Relaxed structures from a DFT study of interstitial H in amorphous InGaZnO4 (cooled at 3 K/ps)

They can include metastable forms and reference structures, such as a clean host or a free molecule. Learned potentials proposed many of the starting structures, and made any amorphous part.

A periodic cell (Ga24HIn24O96Zn24, charge +1), relaxed in HSE06:
169
Lattice="12.8984 0 0 0 12.8984 0 0 0 12.8984" pbc="T T T"
Zn 3.311 6.524 0.242
O 9.678 11.885 0.19
O 1.453 2.876 0.274
Zn 5.785 8.178 0.307
Ga 7.851 12.12 0.346
O 11.331 1.367 0.367
O 4.785 2.34 0.437
O 7.651 4.048 0.416
O 12.687 7.114 0.376
O 11.586 4.005 0.586
O 5.781 12.18 0.587
O 9.847 6.299 0.83
Ga 10.938 7.692 0.784
Zn 5.689 4.191 1.032
O 7.822 0.917 1.124
Zn 8.116 5.787 1.212
O 4.786 9.532 1.221
O 7.607 10.583 1.448
Ga 0.908 12.228 1.353
In 12.717 2.426 1.546
O 3.955 4.988 1.532
O 6.689 6.988 1.55
Zn 10.596 0.001 1.59
O 12.095 11.6 1.647
In 3.026 3.081 1.686
O 2.656 7.61 1.705
In 5.776 1.037 1.857
O 0.962 5.128 1.852
In 8.456 2.656 1.988
O 2.336 11.343 2.033
Zn 10.868 5.04 2.094
Zn 3.029 9.495 2.108
Ga 5.876 10.657 2.11
O 10.697 8.886 2.177
O 0.798 0.835 2.447
In 0.685 7.24 2.351
Zn 8.992 9.799 2.39
O 6.48 2.991 2.658
O 3.911 1.495 2.842
O 9.162 4.381 2.86
Zn 3.469 6.301 2.986
O 10.09 1.384 3.109
O 11.698 6.529 3.099
O 5.316 12.113 3.141
Zn 3.353 12.503 3.133
O 0.549 9.136 3.239
O 12.11 3.503 3.267
In 11.784 10.385 3.282
In 6.709 7.606 3.516
O 2.024 3.245 3.558
Ga 0.765 4.567 3.662
O 9.809 11.193 3.73
O 8.745 8.364 3.827
O 6.153 9.581 3.765
O 7.205 0.906 3.994
Ga 10.501 7.59 3.989
O 1.74 6.202 4.059
O 3.252 9.602 4.144
Zn 8.935 0.039 4.212
O 4.747 6.908 4.236
Zn 0.752 0.284 4.276
Ga 11.134 2.365 4.333
Ga 6.342 2.557 4.525
O 7.114 5.912 4.621
O 4.88 3.759 4.729
In 3.37 2.254 4.819
Ga 6.088 12.497 4.833
In 8.768 4.795 4.901
O 12.793 11.454 4.896
O 2.579 0.143 4.972
Ga 4.821 9.673 5.041
In 1.423 9.751 5.007
Ga 5.399 5.46 5.139
O 11.075 9.028 5.136
O 12.409 1.413 5.339
O 10.142 6.333 5.378
In 9.027 9.935 5.37
O 7.625 11.573 5.474
O 5.258 1.239 5.619
O 10.346 3.468 5.589
O 0.247 4.802 5.682
O 7.506 3.286 5.774
Ga 1.364 6.347 5.843
O 4.87 11.409 5.754
O 9.616 0.603 6.064
O 0.679 8.051 6.149
In 11.474 12.493 6.235
Zn 0.594 2.835 6.435
Zn 11.324 5.064 6.364
Ga 3.302 12.089 6.415
Zn 9.091 2.352 6.646
O 2.484 2.881 6.566
O 5.146 8.842 6.643
O 8.051 8.672 6.692
Ga 11.961 8.734 6.77
O 2.222 10.621 6.783
O 5.302 5.512 6.981
O 2.725 6.169 6.995
Zn 9.098 7.136 6.955
O 10.131 10.966 7.042
In 8.269 12.238 7.33
O 8.548 5.384 7.398
Ga 5.251 1.297 7.523
In 6.804 4.23 7.749
In 4.306 7.289 7.742
O 3.791 0.212 7.847
In 3.403 4.254 7.823
O 10.816 7.777 7.783
Ga 6.64 9.117 7.767
O 6.893 0.741 8.081
O 12.547 2.599 8.105
O 5.111 3.023 8.115
O 12.696 9.784 8.141
O 12.158 12.57 8.149
O 8.573 2.936 8.375
O 11.402 5.115 8.393
Ga 1.648 9.903 8.397
O 7.163 10.714 8.492
O 1.552 4.662 8.885
O 5.951 7.858 8.935
O 2.693 8.376 9.02
In 11.079 10.986 9.033
Ga 12.623 1.098 9.163
Ga 12.779 4.059 9.171
Ga 11.392 6.836 9.236
In 9.287 4.749 9.302
O 9.108 12.592 9.304
O 3.998 5.748 9.473
Zn 2.986 12.84 9.582
In 1.946 6.486 9.745
In 8.08 1.475 9.759
O 2.299 10.967 9.757
O 7.203 4.989 9.886
O 1.344 0.905 9.964
Ga 8.093 11.149 10.006
O 0.034 7.256 10.069
O 9.874 6.548 10.2
O 9.494 10 10.255
O 11.406 1.382 10.505
In 5.844 6.532 10.547
O 3.371 2.719 10.875
O 12.407 4.153 10.946
O 11.97 11.265 10.936
O 4.359 0.144 11.026
O 6.57 2.201 10.996
O 9.063 3.296 10.953
Zn 9.203 8.136 11.027
In 3.409 9.249 10.955
Zn 3.711 4.538 11.14
H 6.775 8.822 11.147
O 5.212 10.11 11.066
Zn 1.048 11.175 11.285
O 7.301 11.994 11.401
Ga 4.827 1.858 11.533
Ga 7.199 3.896 11.487
O 7.249 8.063 11.542
Zn 1.775 1.767 11.608
O 2.164 5.705 11.748
Zn 0.006 8.321 11.726
Ga 5.428 11.743 11.728
In 10.899 2.937 11.815
Zn 11.973 0.125 11.87
O 5.531 4.857 11.902
O 4.422 7.535 11.855
O 1.576 9.39 11.9
O 10.847 8.667 12.115
Zn 10.52 10.548 12.088
O 1.005 12.739 12.485
In 0.414 5.019 12.718

A periodic cell (Ga24HIn24O96Zn24, charge +1), relaxed in r2SCAN:
169
Lattice="12.8984 0 0 0 12.8984 0 0 0 12.8984" pbc="T T T"
O 9.692 11.953 0.122
O 1.484 2.942 0.292
Zn 3.365 6.482 0.286
Zn 5.899 8.152 0.285
Ga 7.846 12.17 0.294
O 11.342 1.396 0.401
O 7.748 4.21 0.4
O 12.71 7.131 0.359
O 4.728 2.3 0.451
Zn 8.066 6.213 0.454
O 5.804 12.203 0.549
O 11.594 4.061 0.628
Ga 10.962 7.673 0.806
O 7.836 0.991 1.052
O 9.789 6.365 1.127
O 4.834 9.533 1.095
Zn 5.877 4.634 1.25
Ga 0.925 12.24 1.32
O 7.637 10.589 1.379
Zn 10.594 0.005 1.619
In 12.761 2.437 1.572
O 3.988 5.05 1.595
O 6.501 6.733 1.558
O 12.107 11.612 1.614
In 3.129 3.103 1.697
O 2.693 7.649 1.69
In 5.81 1.083 1.848
In 8.466 2.76 1.902
O 1.03 5.174 1.875
O 2.389 11.35 1.946
Zn 3.085 9.518 2.071
Ga 5.899 10.646 2.057
Zn 10.848 5.022 2.184
O 10.73 8.909 2.167
Zn 9.008 9.794 2.339
O 0.889 0.835 2.435
In 0.717 7.262 2.353
O 6.518 3.112 2.643
O 3.977 1.493 2.902
Zn 3.497 6.375 3.026
O 10.156 1.263 3.13
O 11.752 6.524 3.123
O 5.311 12.071 3.103
Zn 3.354 12.519 3.096
O 9.505 3.978 3.164
O 0.567 9.171 3.2
O 12.214 3.498 3.303
In 11.785 10.414 3.277
In 6.758 7.521 3.471
O 2.101 3.274 3.563
Ga 0.836 4.592 3.684
O 6.169 9.52 3.693
O 9.785 11.183 3.686
O 8.744 8.338 3.765
O 7.168 0.91 3.9
Ga 10.498 7.569 3.954
O 1.794 6.253 4.105
O 3.278 9.569 4.094
Zn 8.926 0.054 4.192
Zn 0.747 0.317 4.271
Ga 11.057 2.449 4.28
O 4.783 6.926 4.297
Ga 6.372 2.563 4.503
O 7.137 5.823 4.598
O 4.897 3.731 4.755
Ga 6.071 12.483 4.792
In 3.379 2.227 4.861
O 12.81 11.465 4.893
O 2.584 0.105 4.971
In 8.795 4.74 5.014
Ga 4.85 9.608 5.002
In 1.439 9.752 4.972
O 11.058 9.027 5.095
Ga 5.416 5.433 5.154
O 12.39 1.432 5.318
In 9.011 9.932 5.316
O 10.159 6.336 5.381
O 7.628 11.594 5.426
O 5.289 1.2 5.635
O 10.421 3.449 5.72
O 0.291 4.823 5.701
O 4.886 11.355 5.728
O 7.518 3.203 5.827
Ga 1.379 6.38 5.886
O 9.608 0.582 6.075
O 0.669 8.083 6.184
In 11.502 12.521 6.246
Zn 0.546 2.816 6.415
Zn 11.373 5.089 6.37
Ga 3.323 12.037 6.405
O 2.444 2.866 6.594
O 8.04 8.65 6.63
O 5.152 8.81 6.64
Zn 9.154 2.318 6.711
Ga 11.896 8.74 6.741
O 2.25 10.553 6.76
Zn 9.075 7.114 6.945
O 5.278 5.46 6.998
O 10.147 10.954 7.02
O 2.659 6.232 7.15
In 8.268 12.23 7.313
O 8.541 5.349 7.381
Ga 5.287 1.247 7.532
Ga 6.656 9.102 7.744
O 3.803 0.171 7.847
In 6.798 4.159 7.782
In 4.368 7.259 7.791
O 10.754 7.792 7.787
In 3.395 4.221 7.87
O 6.913 0.709 8.148
O 12.448 2.624 8.083
O 5.092 2.964 8.147
O 12.622 9.773 8.114
O 12.249 12.546 8.194
Ga 1.574 9.776 8.306
O 8.602 2.883 8.423
O 11.423 5.144 8.392
O 7.149 10.71 8.44
O 1.57 4.604 8.951
O 6.047 7.84 8.951
In 10.992 10.989 9.041
H 0.98 11.857 8.986
O 2.693 8.486 9.104
Ga 12.512 1.162 9.188
Ga 12.771 4.059 9.175
Ga 11.372 6.859 9.233
In 9.3 4.71 9.313
O 9.149 12.492 9.306
O 1.701 11.339 9.415
O 4.027 5.791 9.495
Zn 2.964 0.241 9.564
In 1.952 6.492 9.698
In 8.128 1.412 9.842
O 1.285 1.101 9.94
O 7.2 4.914 9.873
O 0.04 7.288 10.031
Ga 8.024 11.086 9.997
O 9.894 6.5 10.24
O 9.392 9.909 10.305
O 11.276 1.359 10.518
In 5.983 6.548 10.601
O 3.365 2.794 10.827
O 5.016 10.293 10.848
O 4.269 0.217 11.02
O 6.558 2.17 11.035
O 9.046 3.254 10.997
O 12.43 4.11 10.965
O 11.881 11.242 10.951
Zn 9.119 8.068 11.071
In 3.447 9.128 11.134
Zn 3.752 4.602 11.165
Zn 0.956 11.219 11.319
O 7.258 12.051 11.335
Ga 7.175 3.861 11.526
Zn 1.723 1.907 11.596
Ga 4.79 1.915 11.555
Zn 12.869 8.329 11.694
Ga 5.368 11.81 11.694
O 2.185 5.767 11.751
O 1.534 9.461 11.787
Zn 11.827 0.092 11.906
In 10.89 2.958 11.868
O 4.486 7.499 11.897
O 7.448 7.502 11.916
O 5.548 4.86 11.958
O 10.832 8.624 12.117
Zn 10.432 10.488 12.107
O 0.94 12.787 12.447
In 0.453 5.028 12.738

A periodic cell (Ga24HIn24O96Zn24, charge +1), relaxed in HSE06:
169
Lattice="12.8984 0 0 0 12.8984 0 0 0 12.8984" pbc="T T T"
O 9.68 11.943 0.155
O 1.492 2.936 0.304
Zn 3.341 6.498 0.285
Zn 5.888 8.158 0.28
Ga 7.841 12.164 0.316
O 11.344 1.407 0.396
O 7.729 4.217 0.382
Zn 8.056 6.227 0.449
O 12.701 7.134 0.369
O 4.74 2.307 0.453
O 11.607 4.054 0.607
O 5.792 12.209 0.568
Ga 10.96 7.691 0.821
O 7.825 0.992 1.068
O 9.79 6.374 1.079
O 4.838 9.538 1.113
Zn 5.858 4.641 1.218
Ga 0.916 12.232 1.345
O 7.627 10.599 1.409
Zn 10.606 0.016 1.619
In 12.762 2.434 1.561
O 3.974 5.046 1.576
O 6.504 6.75 1.558
In 3.137 3.099 1.688
O 2.67 7.651 1.698
O 12.104 11.609 1.657
In 5.802 1.08 1.85
In 8.426 2.778 1.871
O 1.009 5.183 1.871
O 2.371 11.344 1.984
Zn 10.836 5.03 2.142
Zn 3.092 9.515 2.087
Ga 5.897 10.646 2.079
O 10.713 8.918 2.181
O 0.866 0.835 2.443
In 0.699 7.262 2.361
Zn 8.998 9.814 2.382
O 6.505 3.097 2.643
O 3.975 1.493 2.89
Zn 3.478 6.364 3.023
O 9.479 3.989 3.096
O 11.719 6.54 3.095
O 5.315 12.072 3.119
Zn 3.361 12.518 3.108
O 10.188 1.237 3.164
O 0.539 9.154 3.235
O 12.225 3.476 3.296
In 11.773 10.408 3.3
O 2.123 3.29 3.549
In 6.75 7.52 3.471
Ga 0.835 4.581 3.67
O 6.152 9.508 3.703
O 9.784 11.168 3.736
O 8.731 8.343 3.788
O 7.174 0.902 3.92
Ga 10.483 7.575 3.958
O 1.77 6.244 4.094
O 3.271 9.554 4.117
Zn 8.938 0.059 4.218
Zn 0.742 0.301 4.28
Ga 11.1 2.41 4.29
O 4.792 6.894 4.272
Ga 6.377 2.552 4.503
O 7.152 5.832 4.596
In 3.388 2.236 4.843
O 4.912 3.724 4.759
Ga 6.077 12.482 4.804
In 8.802 4.726 4.947
O 12.795 11.457 4.912
O 2.585 0.118 4.974
Ga 4.845 9.616 5.014
In 1.436 9.746 4.978
Ga 5.434 5.425 5.145
O 11.046 9.013 5.117
O 12.405 1.419 5.345
O 10.144 6.312 5.357
In 9.012 9.932 5.35
O 7.623 11.589 5.457
O 5.285 1.201 5.63
O 10.413 3.442 5.677
O 0.284 4.824 5.699
O 4.876 11.36 5.729
O 7.527 3.222 5.803
Ga 1.38 6.371 5.876
O 9.614 0.577 6.108
O 0.682 8.077 6.186
In 11.5 12.516 6.265
Zn 0.571 2.821 6.424
Zn 11.356 5.072 6.367
Ga 3.319 12.047 6.405
O 2.471 2.882 6.573
O 5.158 8.811 6.645
Zn 9.149 2.333 6.693
O 8.053 8.658 6.663
Ga 11.91 8.72 6.742
O 2.239 10.565 6.756
Zn 9.077 7.101 6.923
O 5.304 5.472 6.987
O 2.7 6.22 7.091
O 10.141 10.968 7.051
In 8.263 12.233 7.332
O 8.547 5.347 7.393
Ga 5.278 1.264 7.522
O 3.801 0.182 7.842
In 3.406 4.24 7.84
In 6.809 4.175 7.763
In 4.376 7.253 7.776
O 10.784 7.74 7.759
Ga 6.655 9.107 7.756
O 6.902 0.718 8.133
O 12.497 2.615 8.097
O 5.101 2.988 8.118
O 12.619 9.762 8.113
O 12.248 12.544 8.201
Ga 1.57 9.776 8.297
O 8.593 2.897 8.411
O 11.416 5.112 8.403
O 7.156 10.71 8.458
O 1.571 4.635 8.908
O 6.027 7.847 8.955
In 11.001 10.988 9.044
H 0.986 11.848 8.996
O 2.673 8.471 9.089
Ga 12.545 1.153 9.193
Ga 12.787 4.06 9.176
Ga 11.376 6.832 9.222
In 9.288 4.721 9.309
O 9.115 12.525 9.327
O 1.702 11.325 9.415
O 4.014 5.804 9.475
Zn 2.99 0.211 9.576
In 1.95 6.489 9.703
In 8.107 1.441 9.807
O 7.197 4.925 9.866
O 1.307 1.073 9.961
O 0.035 7.26 10.03
Ga 8.031 11.098 10.009
O 9.894 6.506 10.222
O 9.406 9.928 10.294
O 11.318 1.369 10.521
In 5.988 6.561 10.598
O 3.392 2.807 10.832
O 4.938 10.324 10.847
O 11.878 11.253 10.942
O 4.293 0.229 11.032
O 6.575 2.18 11.031
O 9.069 3.276 10.983
O 12.474 4.091 10.969
Zn 3.762 4.62 11.145
Zn 9.136 8.073 11.071
In 3.427 9.107 11.107
Zn 0.95 11.196 11.325
O 7.244 11.983 11.379
Ga 7.181 3.876 11.506
Zn 1.747 1.949 11.579
Ga 4.808 1.922 11.56
O 2.177 5.766 11.746
Zn 12.855 8.307 11.691
Ga 5.356 11.802 11.72
In 10.909 2.96 11.848
O 1.528 9.433 11.763
Zn 11.866 0.108 11.906
O 5.554 4.875 11.935
O 4.477 7.505 11.889
O 7.444 7.513 11.899
O 10.827 8.638 12.132
Zn 10.435 10.509 12.098
O 0.934 12.744 12.472
In 0.452 5.034 12.745

A periodic cell (Ga24HIn24O96Zn24, charge +1), relaxed in HSE06:
169
Lattice="12.8984 0 0 0 12.8984 0 0 0 12.8984" pbc="T T T"
Zn 3.298 6.573 0.238
Zn 5.867 8.11 0.161
O 9.678 11.906 0.187
O 1.476 2.907 0.265
H 4.673 9.975 0.278
Ga 7.858 12.17 0.347
O 11.373 1.375 0.362
O 4.716 2.288 0.406
O 7.712 4.242 0.364
Zn 8.045 6.243 0.416
O 12.651 7.099 0.385
O 11.566 4.033 0.594
O 5.828 12.24 0.629
Ga 10.926 7.681 0.836
O 7.845 1.021 1.05
O 9.742 6.387 1.146
Zn 5.836 4.667 1.185
O 4.82 9.555 1.183
Ga 0.923 12.231 1.325
O 7.624 10.593 1.442
In 12.76 2.425 1.541
O 3.954 5.064 1.528
O 6.48 6.805 1.515
Zn 10.629 0.013 1.602
In 3.121 3.109 1.643
O 12.12 11.591 1.64
O 2.66 7.661 1.706
In 5.809 1.126 1.842
O 0.993 5.161 1.843
In 8.425 2.81 1.855
O 2.402 11.371 1.95
Zn 10.836 5.022 2.145
O 10.725 8.905 2.215
Zn 2.86 9.514 2.197
Ga 5.937 10.685 2.17
O 0.866 0.828 2.429
In 0.679 7.24 2.352
Zn 9.017 9.823 2.404
O 6.499 3.121 2.625
O 3.981 1.523 2.868
Zn 3.477 6.343 3.001
O 10.19 1.225 3.143
O 9.492 3.966 3.118
O 11.718 6.528 3.115
Zn 3.353 12.558 3.095
O 0.609 9.178 3.204
O 5.293 12.089 3.157
O 12.216 3.473 3.269
In 11.798 10.404 3.293
In 6.754 7.521 3.447
O 2.119 3.29 3.515
Ga 0.824 4.57 3.647
O 6.113 9.5 3.689
O 8.726 8.359 3.813
O 9.799 11.172 3.751
O 7.16 0.919 3.909
Ga 10.489 7.585 3.972
O 1.758 6.233 4.054
Zn 8.923 0.065 4.195
O 4.795 6.903 4.236
O 3.237 9.577 4.167
Zn 0.731 0.314 4.27
Ga 11.072 2.428 4.261
Ga 6.371 2.577 4.494
O 7.151 5.82 4.537
In 3.386 2.263 4.822
O 4.91 3.751 4.758
Ga 6.065 12.513 4.83
O 2.579 0.143 4.946
O 12.792 11.458 4.902
In 8.803 4.745 4.962
Ga 4.83 9.636 5.027
In 1.403 9.75 5.037
Ga 5.436 5.455 5.146
O 11.078 9.017 5.133
O 12.379 1.425 5.314
O 10.148 6.328 5.371
In 9.03 9.939 5.375
O 7.602 11.583 5.455
O 5.276 1.224 5.631
O 10.411 3.445 5.674
O 0.277 4.808 5.67
O 4.869 11.374 5.745
O 7.524 3.237 5.793
Ga 1.384 6.344 5.844
O 9.569 0.579 6.083
O 0.677 8.043 6.162
In 11.453 12.525 6.217
Zn 0.561 2.807 6.401
Zn 11.362 5.07 6.36
Ga 3.304 12.084 6.384
O 2.46 2.87 6.555
O 5.159 8.81 6.632
Zn 9.138 2.336 6.678
O 8.057 8.669 6.696
Ga 11.945 8.717 6.77
O 2.208 10.632 6.782
Zn 9.096 7.119 6.945
O 5.375 5.534 6.982
O 2.775 6.145 6.953
O 10.106 10.967 7.044
In 8.235 12.236 7.332
O 8.552 5.36 7.382
Ga 5.244 1.28 7.532
In 6.806 4.187 7.749
O 3.78 0.192 7.831
In 3.377 4.231 7.834
In 4.332 7.259 7.759
O 10.799 7.767 7.787
Ga 6.639 9.113 7.758
O 6.878 0.73 8.124
O 12.543 2.593 8.098
O 5.088 3.013 8.102
O 12.667 9.784 8.132
O 12.139 12.566 8.139
O 8.581 2.911 8.391
O 11.4 5.105 8.393
Ga 1.611 9.91 8.378
O 7.107 10.717 8.502
O 1.527 4.688 8.848
O 5.931 7.929 8.992
O 2.663 8.376 8.989
In 11.038 10.993 9.023
Ga 12.598 1.095 9.156
Ga 12.774 4.049 9.163
Ga 11.376 6.82 9.234
In 9.283 4.723 9.3
O 9.095 12.551 9.321
O 3.993 5.766 9.454
Zn 2.942 12.845 9.553
In 1.929 6.484 9.743
O 2.274 10.957 9.75
In 8.092 1.462 9.786
O 7.188 4.939 9.854
O 1.326 0.928 9.956
Ga 8.064 11.114 10.009
O 0.015 7.249 10.066
O 9.881 6.505 10.218
O 9.435 9.943 10.278
O 11.374 1.363 10.496
In 5.923 6.552 10.556
O 3.349 2.803 10.813
O 4.36 0.222 10.938
In 3.306 9.22 10.902
O 11.919 11.242 10.928
O 6.562 2.198 11.01
O 9.061 3.267 10.968
O 12.442 4.109 10.95
Zn 9.131 8.086 11.049
Zn 3.731 4.606 11.158
Zn 1.004 11.157 11.283
O 7.258 11.963 11.399
Ga 4.787 1.935 11.5
Ga 7.169 3.891 11.488
Zn 1.76 1.845 11.564
O 4.867 10.217 11.649
Zn 12.826 8.303 11.725
In 10.909 2.928 11.82
O 2.153 5.741 11.75
O 7.427 7.501 11.847
O 4.401 7.558 11.808
Ga 5.4 11.902 11.758
Zn 11.955 0.11 11.861
O 5.533 4.885 11.918
O 1.493 9.367 11.885
Zn 10.47 10.522 12.085
O 10.784 8.634 12.157
O 0.986 12.727 12.455
In 0.419 5.013 12.728

A periodic cell (Ga24HIn24O96Zn24, charge -1), relaxed in r2SCAN:
169
Lattice="12.8984 0 0 0 12.8984 0 0 0 12.8984" pbc="T T T"
O 9.704 11.964 0.13
Zn 5.889 8.159 0.244
O 1.483 2.896 0.271
Ga 7.878 12.208 0.311
O 11.389 1.378 0.374
O 4.629 2.189 0.404
O 7.766 4.221 0.432
Zn 8.1 6.23 0.441
O 12.695 7.154 0.387
O 11.568 4.049 0.629
O 5.851 12.204 0.552
Ga 10.941 7.695 0.807
O 7.831 1.027 1.057
O 9.795 6.369 1.201
O 4.856 9.514 1.162
Zn 5.878 4.737 1.266
Ga 0.918 12.206 1.308
O 7.67 10.627 1.418
O 6.53 6.769 1.535
Zn 10.613 0.019 1.6
In 12.775 2.427 1.569
In 3.116 3.086 1.712
O 4.042 4.918 1.726
O 2.656 7.698 1.702
O 12.1 11.63 1.687
In 5.795 1.109 1.836
In 8.457 2.784 1.934
O 1 5.148 1.884
O 2.391 11.353 1.975
Zn 3.116 9.543 2.139
Ga 5.922 10.656 2.072
Zn 10.861 5.015 2.211
O 10.737 8.876 2.24
O 0.919 0.823 2.408
In 0.695 7.254 2.394
Zn 9.019 9.795 2.384
O 6.511 3.098 2.664
O 3.998 1.527 2.945
Zn 3.508 6.322 2.915
O 10.121 1.26 3.105
O 5.293 12.082 3.096
Zn 3.333 12.574 3.093
O 9.542 3.932 3.24
O 11.762 6.49 3.195
O 12.196 3.495 3.281
O 0.559 9.161 3.267
In 11.785 10.411 3.322
In 6.744 7.529 3.454
O 2.042 3.229 3.599
Ga 0.816 4.587 3.688
O 6.185 9.54 3.713
O 9.783 11.173 3.743
O 8.739 8.345 3.819
O 7.142 0.91 3.927
Ga 10.512 7.58 3.98
O 1.784 6.247 4.061
O 3.26 9.579 4.143
Zn 8.893 0.043 4.174
Ga 10.974 2.509 4.244
O 4.776 6.936 4.231
Zn 0.724 0.353 4.255
O 7.121 5.751 4.449
Ga 6.354 2.578 4.522
O 4.902 3.751 4.849
Ga 6.037 12.496 4.798
In 3.365 2.283 4.914
O 12.807 11.493 4.896
O 2.562 0.162 4.962
Ga 4.854 9.623 5.005
In 1.43 9.746 5.036
In 8.777 4.772 5.07
Ga 5.403 5.483 5.165
O 11.087 9.018 5.15
O 12.337 1.461 5.275
O 10.156 6.356 5.414
In 8.998 9.916 5.373
O 7.584 11.576 5.426
O 5.255 1.204 5.67
O 0.278 4.811 5.694
O 4.847 11.374 5.727
O 7.522 3.193 5.84
O 10.422 3.464 5.757
Ga 1.446 6.315 5.87
O 9.546 0.603 6.042
O 0.719 8.009 6.221
In 11.442 12.547 6.179
Zn 0.509 2.808 6.38
Zn 11.374 5.106 6.401
Ga 3.294 12.099 6.389
O 5.153 8.797 6.609
Zn 9.151 2.328 6.733
O 2.4 2.808 6.681
O 2.967 5.941 6.748
O 8.033 8.63 6.709
Ga 11.96 8.705 6.785
O 2.176 10.676 6.788
O 5.612 5.662 6.981
Zn 9.098 7.111 7.006
O 10.09 10.981 6.988
In 8.205 12.265 7.297
O 8.588 5.32 7.381
Ga 5.207 1.267 7.574
In 4.33 7.192 7.715
In 6.796 4.146 7.78
O 10.77 7.818 7.827
Ga 6.602 9.105 7.755
O 3.756 0.147 7.889
In 3.259 4.184 8.029
O 12.563 2.68 8.134
O 5.038 3.018 8.111
O 12.648 9.829 8.111
O 12.113 12.637 8.112
O 6.838 0.721 8.178
O 11.369 5.162 8.43
Ga 1.594 9.893 8.368
O 7.096 10.736 8.408
O 8.576 2.851 8.452
O 2.75 8.409 8.721
O 1.444 4.977 8.839
O 5.837 8.002 9.043
In 10.944 11.061 8.979
Ga 12.569 1.15 9.156
Ga 12.78 4.156 9.187
In 9.296 4.682 9.323
Ga 11.327 6.886 9.304
O 9.103 12.492 9.258
O 3.983 5.782 9.49
Zn 2.868 12.784 9.603
In 8.07 1.372 9.878
O 7.194 4.902 9.868
O 2.184 10.88 9.859
O 1.31 0.974 9.951
In 1.947 6.7 9.951
Ga 7.935 11.1 9.992
O 9.81 6.502 10.233
O 12.825 7.355 10.154
O 9.316 9.941 10.294
O 11.33 1.39 10.493
In 3.795 9.225 10.527
In 5.992 6.527 10.57
O 3.339 2.879 10.756
O 5.42 10.332 10.871
O 11.825 11.308 10.851
O 4.267 0.21 10.98
O 6.51 2.206 11.025
O 9.036 3.237 11.023
O 12.462 4.112 10.98
Zn 9.083 8.102 11.08
Zn 3.779 4.649 11.331
Zn 0.877 11.022 11.333
O 7.337 12.257 11.305
O 2.108 8.349 11.398
Zn 1.749 1.9 11.545
Ga 4.729 1.936 11.488
Ga 7.179 3.861 11.555
Ga 5.446 11.912 11.681
O 4.621 7.619 11.754
Zn 0.119 8.453 11.791
Zn 11.929 0.118 11.851
In 10.906 2.946 11.855
O 2.207 5.659 11.853
O 7.461 7.459 11.903
O 5.588 4.863 11.996
Zn 10.424 10.522 12.037
O 10.67 8.646 12.175
O 0.958 12.681 12.427
H 0.399 9.929 12.522
In 0.446 5.017 12.769
Zn 2.997 7.225 12.804
